Relaxed structures from a DFT study of N on Se's site in free-standing monolayer 2H-MoSe2

They can include metastable forms and reference structures, such as a clean host or a free molecule. Learned potentials proposed many of the starting structures, and made any amorphous part.

A slab (Mo36NSe71, charge +1), relaxed in rev-vdW-DF2:
108
Lattice="19.8217 0 0 -9.9108 17.1661 0 0 0 19" pbc="T T F"
Se 0.001 1.907 7.661
Se 3.318 1.904 7.939
Se 16.504 1.904 7.937
Se -1.655 4.783 7.937
Se 1.656 4.782 7.938
Se -8.249 16.202 7.938
Se 8.249 16.202 7.938
Se 6.618 1.905 7.977
Se 9.911 1.91 7.987
Se 13.203 1.905 7.977
Se 4.96 4.771 7.97
Se 8.261 4.771 7.988
Se 11.56 4.771 7.988
Se 14.861 4.772 7.969
Se -3.307 7.64 7.977
Se 3.307 7.641 7.977
Se 6.611 7.63 7.988
Se 9.911 7.629 7.992
Se 13.211 7.63 7.987
Se 0 7.653 7.956
Se -4.958 10.489 7.987
Se -1.653 10.497 7.982
Se 1.654 10.497 7.982
Se 4.958 10.489 7.987
Se 8.26 10.487 7.988
Se 11.562 10.487 7.988
Se -6.599 13.343 7.977
Se -3.299 13.347 7.983
Se 3.299 13.347 7.982
Se 6.599 13.343 7.977
Se 9.911 13.346 7.97
Se 0 13.351 7.984
Se -4.935 16.201 7.957
Se -1.645 16.211 7.983
Se 1.645 16.21 7.982
Se 4.935 16.201 7.956
Mo 0 0.12 9.542
Mo -1.548 2.801 9.541
Mo 1.547 2.801 9.543
Mo 4.947 2.856 9.631
Mo 14.876 2.856 9.63
Mo -3.294 5.716 9.63
Mo 0 5.728 9.608
Mo 3.294 5.717 9.631
Mo -1.649 8.582 9.647
Mo 1.649 8.582 9.648
Mo -8.259 14.316 9.631
Mo -4.955 14.309 9.648
Mo 4.955 14.308 9.647
Mo 8.259 14.316 9.631
Mo -6.603 17.164 9.608
Mo -3.306 17.164 9.648
Mo 3.306 17.164 9.647
Mo 6.603 17.164 9.607
Mo 9.911 0.002 9.659
Mo 8.256 2.863 9.659
Mo 11.565 2.863 9.659
Mo 6.602 5.719 9.657
Mo 9.911 5.722 9.665
Mo 13.22 5.719 9.657
Mo 4.956 8.58 9.659
Mo 8.259 8.583 9.664
Mo 11.563 8.583 9.665
Mo 14.866 8.58 9.659
Mo -3.306 11.443 9.659
Mo 0 11.444 9.658
Mo 3.306 11.443 9.659
Mo 6.61 11.446 9.659
Mo 13.212 11.446 9.659
Mo 9.911 11.45 9.657
Mo -1.652 14.305 9.658
Mo 1.652 14.305 9.658
N -0.001 1.908 10.389
Se 3.234 1.906 11.255
Se 6.591 1.905 11.32
Se 9.911 1.909 11.333
Se 13.232 1.905 11.319
Se 16.589 1.905 11.255
Se -1.615 4.708 11.255
Se 1.615 4.709 11.255
Se 4.935 4.757 11.314
Se 8.253 4.767 11.335
Se 11.569 4.767 11.335
Se 14.886 4.757 11.314
Se -3.293 7.616 11.319
Se 0 7.615 11.313
Se 3.293 7.617 11.319
Se 6.603 7.625 11.335
Se 9.911 7.629 11.339
Se 13.219 7.625 11.335
Se -4.957 10.489 11.333
Se -1.651 10.486 11.329
Se 1.652 10.486 11.329
Se 4.957 10.489 11.333
Se 8.261 10.496 11.335
Se 11.561 10.496 11.335
Se -6.613 13.367 11.319
Se -3.307 13.354 11.329
Se 0 13.351 11.332
Se 3.308 13.354 11.328
Se 6.613 13.367 11.319
Se 9.911 13.375 11.314
Se -4.968 16.22 11.314
Se -1.656 16.214 11.329
Se 1.656 16.214 11.329
Se 4.968 16.22 11.313
Se -8.293 16.274 11.255
Se 8.292 16.274 11.254

A slab (Mo81NSe161, charge +1), relaxed in r2SCAN+rVV10:
243
Lattice="29.733 0 0 -14.8665 25.7495 0 0 0 19" pbc="T T F"
Se 0 1.907 7.671
Se 3.315 1.904 7.954
Se 6.618 1.904 7.993
Se 9.914 1.91 8.008
Se 13.215 1.91 8.013
Se 16.518 1.91 8.013
Se 19.819 1.91 8.008
Se 23.115 1.904 7.992
Se 26.418 1.905 7.953
Se -1.655 4.78 7.953
Se 1.655 4.78 7.953
Se 4.959 4.77 7.986
Se 8.262 4.77 8.005
Se 11.564 4.771 8.012
Se 14.866 4.77 8.014
Se 18.169 4.771 8.012
Se 21.471 4.771 8.004
Se 24.774 4.77 7.986
Se -3.306 7.641 7.992
Se 3.306 7.641 7.992
Se 6.611 7.631 8.005
Se 9.913 7.63 8.011
Se 13.215 7.63 8.014
Se 16.518 7.63 8.014
Se 19.82 7.63 8.011
Se 23.122 7.631 8.004
Se 0 7.653 7.973
Se -4.959 10.492 8.008
Se -1.654 10.5 8
Se 1.654 10.5 8
Se 4.959 10.492 8.008
Se 8.262 10.49 8.012
Se 11.564 10.49 8.014
Se 14.867 10.491 8.014
Se 18.169 10.49 8.014
Se 21.471 10.49 8.012
Se -6.61 13.351 8.013
Se -3.306 13.353 8.01
Se 0 13.356 8.008
Se 3.306 13.353 8.01
Se 6.61 13.351 8.013
Se 9.913 13.351 8.014
Se 13.215 13.351 8.014
Se 16.518 13.351 8.014
Se 19.82 13.351 8.014
Se -8.261 16.211 8.013
Se -4.957 16.212 8.013
Se -1.653 16.213 8.012
Se 1.653 16.213 8.012
Se 4.957 16.212 8.013
Se 8.261 16.211 8.013
Se 11.564 16.211 8.012
Se 14.866 16.211 8.011
Se 18.169 16.211 8.012
Se -9.911 19.07 8.008
Se -6.607 19.071 8.01
Se -3.303 19.073 8.012
Se 0 19.074 8.013
Se 3.303 19.073 8.012
Se 6.607 19.071 8.01
Se 9.911 19.07 8.008
Se 13.215 19.07 8.004
Se 16.518 19.07 8.004
Se -11.554 21.927 7.993
Se -8.252 21.928 8.001
Se -4.952 21.933 8.008
Se -1.651 21.935 8.013
Se 1.651 21.935 8.012
Se 4.952 21.933 8.008
Se 8.252 21.928 8
Se 11.554 21.927 7.992
Se 14.867 21.931 7.986
Se -13.206 24.787 7.953
Se -9.891 24.784 7.973
Se -6.598 24.793 8.001
Se -3.301 24.797 8.011
Se 0 24.798 8.013
Se 3.301 24.797 8.01
Se 6.598 24.793 8
Se 9.891 24.784 7.972
Se 13.206 24.787 7.953
Mo 0 0.128 9.54
Mo -1.541 2.797 9.54
Mo 1.541 2.797 9.54
Mo 3.307 -0.002 9.608
Mo 6.604 -0.002 9.648
Mo 23.129 -0.002 9.647
Mo 26.426 -0.002 9.607
Mo 4.945 2.853 9.631
Mo 24.788 2.853 9.63
Mo -3.292 5.717 9.63
Mo 0 5.726 9.608
Mo 3.292 5.717 9.63
Mo -1.648 8.581 9.647
Mo 1.648 8.581 9.648
Mo -13.213 22.901 9.63
Mo -9.911 22.893 9.648
Mo 9.911 22.893 9.647
Mo 13.213 22.901 9.63
Mo 9.909 0.002 9.664
Mo 13.214 0.002 9.67
Mo 16.519 0.002 9.67
Mo 19.824 0.002 9.664
Mo 8.254 2.862 9.66
Mo 11.561 2.863 9.669
Mo 14.867 2.863 9.671
Mo 18.172 2.863 9.669
Mo 21.479 2.862 9.66
Mo 6.599 5.718 9.657
Mo 9.908 5.722 9.668
Mo 13.214 5.723 9.671
Mo 16.519 5.723 9.671
Mo 19.825 5.722 9.668
Mo 23.134 5.718 9.657
Mo -4.954 8.578 9.66
Mo 4.954 8.578 9.66
Mo 8.258 8.581 9.668
Mo 11.562 8.583 9.671
Mo 14.867 8.584 9.672
Mo 18.171 8.583 9.671
Mo 21.475 8.581 9.668
Mo -6.608 11.441 9.669
Mo -3.305 11.442 9.664
Mo 0 11.444 9.661
Mo 3.305 11.442 9.664
Mo 6.608 11.441 9.669
Mo 9.912 11.443 9.671
Mo 13.215 11.444 9.672
Mo 16.518 11.444 9.672
Mo 19.821 11.443 9.671
Mo -8.261 14.304 9.671
Mo -4.957 14.304 9.67
Mo -1.652 14.304 9.668
Mo 1.653 14.304 9.668
Mo 4.957 14.304 9.67
Mo 8.261 14.304 9.671
Mo 11.564 14.305 9.671
Mo 14.866 14.306 9.671
Mo 18.169 14.305 9.671
Mo -9.914 17.167 9.669
Mo -6.609 17.166 9.67
Mo -3.305 17.166 9.67
Mo 0 17.166 9.67
Mo 3.305 17.166 9.67
Mo 6.61 17.166 9.67
Mo 9.914 17.167 9.669
Mo 13.216 17.169 9.668
Mo 16.517 17.169 9.668
Mo -11.566 20.031 9.66
Mo -8.262 20.028 9.664
Mo -4.957 20.028 9.668
Mo -1.652 20.028 9.67
Mo 1.652 20.028 9.67
Mo 4.957 20.027 9.668
Mo 8.262 20.028 9.664
Mo 11.567 20.032 9.66
Mo 14.867 20.037 9.657
Mo -6.608 22.889 9.661
Mo -3.304 22.89 9.668
Mo 0 22.89 9.67
Mo 3.305 22.89 9.668
Mo 6.608 22.889 9.661
N 0 1.907 10.391
Se 3.23 1.906 11.239
Se 26.503 1.906 11.238
Se -1.614 4.705 11.238
Se 1.614 4.705 11.238
Se -13.251 24.861 11.239
Se 13.25 24.861 11.238
Se 6.589 1.904 11.304
Se 9.904 1.909 11.322
Se 13.213 1.909 11.328
Se 16.52 1.909 11.327
Se 19.829 1.909 11.322
Se 23.145 1.904 11.303
Se 4.933 4.756 11.297
Se 8.25 4.767 11.32
Se 11.56 4.77 11.327
Se 14.867 4.77 11.329
Se 18.173 4.769 11.327
Se 21.483 4.767 11.32
Se 24.8 4.755 11.297
Se -3.291 7.615 11.303
Se 0 7.613 11.296
Se 3.291 7.615 11.303
Se 6.601 7.623 11.32
Se 9.909 7.628 11.327
Se 13.214 7.63 11.329
Se 16.519 7.63 11.329
Se 19.824 7.628 11.327
Se 23.132 7.622 11.32
Se -4.953 10.484 11.322
Se -1.65 10.483 11.315
Se 1.65 10.483 11.315
Se 4.953 10.484 11.322
Se 8.259 10.487 11.327
Se 11.563 10.49 11.329
Se 14.867 10.491 11.329
Se 18.17 10.49 11.329
Se 21.474 10.487 11.327
Se -6.608 13.349 11.327
Se -3.304 13.348 11.325
Se 0 13.348 11.323
Se 3.304 13.348 11.325
Se 6.608 13.349 11.328
Se 9.912 13.351 11.329
Se 13.215 13.352 11.329
Se 16.518 13.352 11.329
Se 19.821 13.351 11.329
Se -8.262 16.213 11.327
Se -4.957 16.212 11.327
Se -1.652 16.211 11.327
Se 1.652 16.211 11.327
Se 4.957 16.212 11.327
Se 8.262 16.213 11.328
Se 11.565 16.215 11.327
Se 14.867 16.215 11.327
Se 18.168 16.215 11.327
Se -9.916 19.079 11.322
Se -6.611 19.075 11.325
Se -3.305 19.074 11.327
Se 0 19.074 11.327
Se 3.305 19.074 11.327
Se 6.611 19.076 11.325
Se 9.916 19.079 11.322
Se 13.218 19.083 11.32
Se 16.515 19.082 11.32
Se -8.265 21.94 11.315
Se -4.959 21.937 11.324
Se -1.653 21.936 11.327
Se 1.653 21.936 11.327
Se 4.959 21.937 11.323
Se 8.265 21.94 11.315
Se -11.569 21.953 11.303
Se 11.569 21.953 11.303
Se 14.866 21.961 11.297
Se -9.925 24.804 11.297
Se -6.615 24.798 11.315
Se -3.307 24.798 11.325
Se 0 24.798 11.328
Se 3.307 24.798 11.325
Se 6.615 24.798 11.315
Se 9.925 24.804 11.296

A slab (Mo36NSe71, net moment 1 μB), relaxed in rev-vdW-DF2:
108
Lattice="19.8217 0 0 -9.9108 17.1661 0 0 0 19" pbc="T T F"
Se 0.001 1.907 7.665
Se 3.309 1.909 7.929
Se 16.513 1.909 7.927
Se -1.655 4.772 7.927
Se 1.656 4.772 7.929
Se -8.258 16.207 7.929
Se 8.258 16.207 7.928
Se 6.611 1.907 7.974
Se 9.911 1.91 7.986
Se 13.211 1.907 7.973
Se 4.96 4.771 7.965
Se 8.261 4.769 7.987
Se 11.561 4.769 7.987
Se 14.862 4.771 7.964
Se -3.305 7.633 7.973
Se 0 7.643 7.954
Se 3.305 7.633 7.973
Se 6.609 7.63 7.987
Se 9.911 7.629 7.992
Se 13.213 7.63 7.987
Se -4.957 10.489 7.986
Se -1.653 10.494 7.98
Se 1.653 10.494 7.981
Se 4.958 10.489 7.986
Se 8.259 10.489 7.987
Se 11.563 10.489 7.987
Se -6.605 13.349 7.974
Se -3.301 13.349 7.981
Se 3.302 13.349 7.98
Se 6.605 13.348 7.973
Se 9.911 13.346 7.965
Se 0 13.351 7.983
Se -4.944 16.206 7.954
Se -1.648 16.212 7.981
Se 1.648 16.212 7.98
Se 4.944 16.206 7.953
Mo 0 0.131 9.533
Mo -1.538 2.796 9.532
Mo 1.538 2.796 9.534
Mo 3.298 0.003 9.602
Mo 6.6 0 9.644
Mo 13.222 0 9.643
Mo 16.524 0.003 9.601
Mo 4.94 2.861 9.627
Mo 14.883 2.861 9.626
Mo -3.295 5.708 9.626
Mo 0 5.716 9.601
Mo 3.296 5.709 9.627
Mo -1.648 8.577 9.643
Mo 1.648 8.577 9.643
Mo -8.266 14.319 9.627
Mo -4.959 14.312 9.644
Mo 4.959 14.312 9.643
Mo 8.267 14.319 9.627
Mo 9.911 0.001 9.656
Mo 8.254 2.86 9.656
Mo 11.569 2.86 9.656
Mo 6.602 5.719 9.654
Mo 9.911 5.721 9.663
Mo 13.221 5.719 9.654
Mo -4.951 8.578 9.656
Mo 4.952 8.578 9.656
Mo 8.258 8.584 9.663
Mo 11.564 8.584 9.663
Mo -6.609 11.45 9.656
Mo -3.304 11.443 9.656
Mo 0 11.443 9.654
Mo 3.305 11.443 9.656
Mo 6.61 11.449 9.656
Mo 9.911 11.451 9.654
Mo -1.652 14.306 9.654
Mo 1.653 14.306 9.654
N -0.001 1.908 10.445
Se 3.218 1.912 11.256
Se 6.581 1.907 11.315
Se 9.912 1.908 11.328
Se 13.242 1.907 11.314
Se 16.605 1.911 11.255
Se -1.612 4.691 11.255
Se 1.612 4.692 11.255
Se 4.933 4.755 11.311
Se 8.252 4.765 11.331
Se 11.571 4.765 11.331
Se 14.889 4.755 11.31
Se -3.289 7.606 11.314
Se 0 7.6 11.305
Se 3.29 7.607 11.315
Se 6.601 7.625 11.331
Se 9.911 7.629 11.335
Se 13.222 7.624 11.331
Se -4.956 10.49 11.328
Se -1.651 10.481 11.323
Se 1.651 10.481 11.323
Se 4.956 10.49 11.328
Se 8.26 10.499 11.331
Se 11.562 10.499 11.331
Se -6.62 13.375 11.315
Se -3.311 13.357 11.323
Se 0 13.351 11.327
Se 3.311 13.357 11.323
Se 6.62 13.375 11.315
Se 9.911 13.378 11.311
Se -4.98 16.227 11.305
Se -1.66 16.216 11.323
Se 1.66 16.216 11.323
Se 4.981 16.227 11.304
Se -8.306 16.285 11.255
Se 8.305 16.285 11.255

A slab (Mo81NSe161, net moment 1 μB), relaxed in r2SCAN+rVV10:
243
Lattice="29.733 0 0 -14.8665 25.7495 0 0 0 19" pbc="T T F"
Se 0 1.907 7.651
Se 3.31 1.909 7.922
Se 26.423 1.909 7.922
Se -1.656 4.773 7.922
Se 1.656 4.773 7.922
Se -13.213 24.79 7.922
Se 13.213 24.79 7.922
Se 6.614 1.906 7.981
Se 9.914 1.908 8.013
Se 13.216 1.908 8.027
Se 16.518 1.908 8.027
Se 19.819 1.908 8.013
Se 23.119 1.906 7.981
Se 4.962 4.772 7.969
Se 8.264 4.77 8.005
Se 11.565 4.769 8.024
Se 14.867 4.769 8.031
Se 18.168 4.769 8.025
Se 21.469 4.77 8.006
Se 24.771 4.772 7.969
Se -3.306 7.635 7.981
Se 0 7.647 7.958
Se 3.306 7.636 7.981
Se 6.611 7.633 8.005
Se 9.913 7.631 8.023
Se 13.216 7.63 8.033
Se 16.518 7.63 8.033
Se 19.82 7.631 8.024
Se 23.122 7.633 8.006
Se -4.958 10.493 8.013
Se -1.654 10.499 8.001
Se 1.654 10.499 8.001
Se 4.958 10.493 8.013
Se 8.261 10.492 8.025
Se 11.564 10.491 8.033
Se 14.867 10.491 8.036
Se 18.169 10.491 8.033
Se 21.472 10.492 8.025
Se -6.608 13.352 8.027
Se -3.305 13.355 8.021
Se 0 13.357 8.018
Se 3.305 13.355 8.021
Se 6.609 13.352 8.027
Se 9.912 13.351 8.031
Se 13.215 13.351 8.033
Se 16.518 13.35 8.033
Se 19.821 13.351 8.031
Se -8.259 16.211 8.027
Se -4.955 16.213 8.028
Se -1.652 16.214 8.028
Se 1.652 16.214 8.028
Se 4.956 16.213 8.028
Se 8.26 16.212 8.027
Se 11.563 16.21 8.025
Se 14.866 16.21 8.024
Se 18.17 16.21 8.025
Se -9.91 19.071 8.013
Se -6.605 19.071 8.021
Se -3.302 19.073 8.028
Se 0 19.074 8.03
Se 3.302 19.073 8.028
Se 6.605 19.071 8.021
Se 9.91 19.071 8.013
Se 13.214 19.069 8.006
Se 16.519 19.069 8.005
Se -11.559 21.93 7.981
Se -8.252 21.929 8
Se -4.95 21.932 8.018
Se -1.65 21.934 8.028
Se 1.65 21.934 8.028
Se 4.951 21.932 8.018
Se 8.252 21.929 8.001
Se 11.559 21.93 7.981
Se 14.867 21.927 7.969
Se -9.896 24.787 7.958
Se -6.599 24.793 8
Se -3.3 24.795 8.021
Se 0 24.796 8.028
Se 3.3 24.795 8.021
Se 6.599 24.793 8.001
Se 9.896 24.787 7.958
Mo 0 0.135 9.507
Mo -1.535 2.793 9.507
Mo 1.535 2.793 9.506
Mo 3.295 0.005 9.582
Mo 6.596 0.001 9.637
Mo 23.137 0.001 9.638
Mo 26.438 0.005 9.582
Mo 4.936 2.859 9.611
Mo 24.798 2.859 9.612
Mo -3.292 5.706 9.612
Mo 0 5.712 9.582
Mo 3.292 5.706 9.612
Mo -1.647 8.573 9.638
Mo 1.647 8.573 9.638
Mo -13.223 22.907 9.612
Mo -9.917 22.898 9.637
Mo 9.917 22.898 9.638
Mo 13.223 22.907 9.612
Mo 9.906 0.001 9.669
Mo 13.213 0.001 9.683
Mo 16.52 0.001 9.683
Mo 19.827 0.001 9.669
Mo 8.247 2.859 9.657
Mo 11.558 2.861 9.679
Mo 14.867 2.861 9.686
Mo 18.175 2.861 9.679
Mo 21.486 2.859 9.658
Mo 6.597 5.716 9.65
Mo 9.905 5.72 9.675
Mo 13.213 5.721 9.687
Mo 16.52 5.721 9.687
Mo 19.828 5.72 9.676
Mo 23.136 5.716 9.651
Mo -4.948 8.573 9.658
Mo 4.948 8.573 9.657
Mo 8.254 8.58 9.675
Mo 11.56 8.582 9.687
Mo 14.867 8.583 9.692
Mo 18.173 8.582 9.688
Mo 21.479 8.579 9.676
Mo -6.604 11.44 9.679
Mo -3.302 11.439 9.669
Mo 0 11.44 9.663
Mo 3.302 11.439 9.669
Mo 6.605 11.44 9.679
Mo 9.909 11.443 9.687
Mo 13.214 11.445 9.692
Mo 16.519 11.444 9.692
Mo 19.824 11.443 9.688
Mo -8.259 14.305 9.686
Mo -4.955 14.304 9.683
Mo -1.652 14.303 9.68
Mo 1.652 14.303 9.68
Mo 4.955 14.304 9.683
Mo 8.259 14.305 9.686
Mo 11.563 14.307 9.688
Mo 14.867 14.308 9.688
Mo 18.17 14.307 9.687
Mo -9.913 17.171 9.679
Mo -6.609 17.168 9.683
Mo -3.304 17.166 9.685
Mo 0 17.166 9.686
Mo 3.304 17.166 9.685
Mo 6.609 17.168 9.683
Mo 9.913 17.171 9.679
Mo 13.215 17.173 9.676
Mo 16.518 17.173 9.676
Mo -11.567 20.039 9.657
Mo -8.263 20.031 9.669
Mo -4.957 20.029 9.68
Mo -1.652 20.028 9.686
Mo 1.653 20.028 9.686
Mo 4.958 20.029 9.68
Mo 8.263 20.031 9.669
Mo 11.568 20.039 9.658
Mo 14.867 20.039 9.651
Mo -6.611 22.891 9.663
Mo -3.306 22.89 9.68
Mo 0 22.889 9.685
Mo 3.306 22.889 9.68
Mo 6.611 22.891 9.663
N 0 1.907 10.416
Se 3.208 1.911 11.219
Se 26.525 1.911 11.219
Se -1.607 4.684 11.22
Se 1.608 4.683 11.219
Se -13.266 24.877 11.219
Se 13.266 24.877 11.219
Se 6.568 1.906 11.292
Se 9.892 1.908 11.325
Se 13.209 1.908 11.339
Se 16.524 1.908 11.34
Se 19.841 1.908 11.325
Se 23.165 1.906 11.293
Se 4.923 4.75 11.283
Se 24.81 4.749 11.284
Se 8.239 4.762 11.318
Se 11.553 4.766 11.338
Se 14.866 4.767 11.344
Se 18.18 4.766 11.338
Se 21.495 4.762 11.319
Se -3.283 7.596 11.293
Se 0 7.59 11.278
Se 3.283 7.596 11.292
Se 6.591 7.615 11.318
Se 9.901 7.624 11.336
Se 13.211 7.627 11.346
Se 16.522 7.627 11.346
Se 19.832 7.624 11.337
Se 23.142 7.615 11.319
Se -4.946 10.474 11.325
Se -1.647 10.468 11.313
Se 1.647 10.468 11.313
Se 4.947 10.474 11.325
Se 8.252 10.483 11.338
Se 11.559 10.489 11.346
Se 14.867 10.491 11.349
Se 18.174 10.489 11.346
Se 21.481 10.484 11.338
Se -6.605 13.346 11.34
Se -3.301 13.341 11.334
Se 0 13.339 11.331
Se 3.301 13.341 11.334
Se 6.605 13.346 11.339
Se 9.91 13.352 11.344
Se 13.214 13.356 11.346
Se 16.519 13.356 11.346
Se 19.823 13.352 11.344
Se -8.262 16.217 11.339
Se -4.957 16.212 11.341
Se -1.652 16.208 11.341
Se 1.652 16.208 11.341
Se 4.957 16.212 11.341
Se 8.262 16.217 11.34
Se 11.566 16.222 11.338
Se 14.867 16.224 11.337
Se 18.168 16.222 11.338
Se -9.921 19.09 11.325
Se -6.615 19.081 11.334
Se -3.308 19.075 11.341
Se 0 19.074 11.343
Se 3.308 19.075 11.341
Se 6.615 19.081 11.334
Se 9.921 19.09 11.325
Se 13.219 19.095 11.319
Se 16.514 19.095 11.319
Se -8.276 21.95 11.313
Se -4.966 21.941 11.331
Se -1.655 21.937 11.341
Se 1.655 21.937 11.341
Se 4.966 21.941 11.332
Se 8.276 21.95 11.313
Se -11.582 21.97 11.293
Se 11.582 21.97 11.293
Se 14.867 21.973 11.283
Se -9.945 24.816 11.278
Se -6.629 24.803 11.313
Se -3.314 24.799 11.334
Se 0 24.798 11.341
Se 3.314 24.799 11.334
Se 6.629 24.803 11.313
Se 9.946 24.816 11.278

A slab (Mo36NSe71, charge -1), relaxed in rev-vdW-DF2:
108
Lattice="19.8217 0 0 -9.9108 17.1661 0 0 0 19" pbc="T T F"
Se 0 1.907 7.662
Se 3.299 1.916 7.93
Se 16.523 1.916 7.928
Se -1.656 4.761 7.929
Se 1.658 4.76 7.929
Se -8.269 16.212 7.93
Se 8.27 16.212 7.929
Se 6.605 1.908 7.977
Se 9.911 1.908 7.992
Se 13.217 1.908 7.976
Se 4.962 4.772 7.967
Se 8.261 4.767 7.993
Se 11.562 4.767 7.993
Se 14.861 4.772 7.966
Se -3.302 7.628 7.976
Se 0 7.633 7.96
Se 3.303 7.627 7.977
Se 6.607 7.631 7.993
Se 9.911 7.629 7.999
Se 13.215 7.631 7.993
Se -4.955 10.49 7.992
Se -1.652 10.491 7.987
Se 1.653 10.491 7.987
Se 4.956 10.49 7.992
Se 8.258 10.49 7.993
Se 11.565 10.49 7.993
Se 9.912 13.344 7.967
Se -6.608 13.353 7.977
Se -3.303 13.351 7.987
Se 0 13.351 7.989
Se 3.304 13.351 7.986
Se 6.609 13.353 7.976
Se -4.952 16.211 7.96
Se -1.651 16.212 7.987
Se 1.651 16.212 7.986
Se 4.953 16.211 7.959
Mo 0 0.153 9.534
Mo -1.52 2.785 9.533
Mo 1.52 2.785 9.534
Mo 3.288 0.009 9.603
Mo 6.596 0.001 9.648
Mo 13.226 0.001 9.646
Mo 16.534 0.009 9.602
Mo 4.939 2.867 9.63
Mo 14.884 2.867 9.629
Mo 0.001 5.705 9.603
Mo 3.301 5.704 9.63
Mo 16.522 5.704 9.63
Mo -1.646 8.573 9.647
Mo 1.647 8.573 9.647
Mo -4.961 14.315 9.648
Mo 4.962 14.315 9.647
Mo 8.273 14.317 9.63
Mo 11.549 14.317 9.63
Mo 9.911 0 9.66
Mo 8.251 2.857 9.66
Mo 11.571 2.857 9.66
Mo 6.602 5.719 9.658
Mo 9.911 5.719 9.667
Mo 13.22 5.719 9.657
Mo -4.948 8.578 9.66
Mo 4.948 8.578 9.66
Mo 8.257 8.584 9.668
Mo 11.566 8.584 9.668
Mo -3.303 11.444 9.661
Mo 0 11.442 9.659
Mo 3.304 11.444 9.66
Mo -6.607 11.453 9.661
Mo 6.608 11.453 9.66
Mo 9.911 11.45 9.658
Mo -1.653 14.306 9.659
Mo 1.654 14.306 9.659
N -0.001 1.908 10.504
Se 3.203 1.92 11.261
Se 6.573 1.908 11.319
Se 9.912 1.907 11.331
Se 13.25 1.908 11.318
Se 16.619 1.92 11.261
Se -1.612 4.675 11.261
Se 1.612 4.675 11.262
Se 4.933 4.755 11.315
Se 8.251 4.763 11.334
Se 11.572 4.763 11.333
Se 14.89 4.755 11.313
Se -3.286 7.599 11.318
Se 0 7.587 11.305
Se 3.287 7.599 11.319
Se 6.599 7.625 11.334
Se 9.911 7.629 11.338
Se 13.224 7.624 11.333
Se -4.954 10.491 11.331
Se -1.65 10.478 11.326
Se 1.651 10.478 11.326
Se 4.955 10.491 11.331
Se 8.259 10.5 11.334
Se 11.563 10.5 11.334
Se -6.625 13.381 11.319
Se -3.313 13.359 11.326
Se 0.001 13.351 11.33
Se 3.314 13.359 11.326
Se 6.625 13.381 11.318
Se 9.911 13.378 11.314
Se -4.992 16.234 11.306
Se -1.663 16.217 11.326
Se 1.664 16.217 11.326
Se 4.992 16.234 11.304
Se -8.321 16.294 11.261
Se 8.321 16.294 11.261
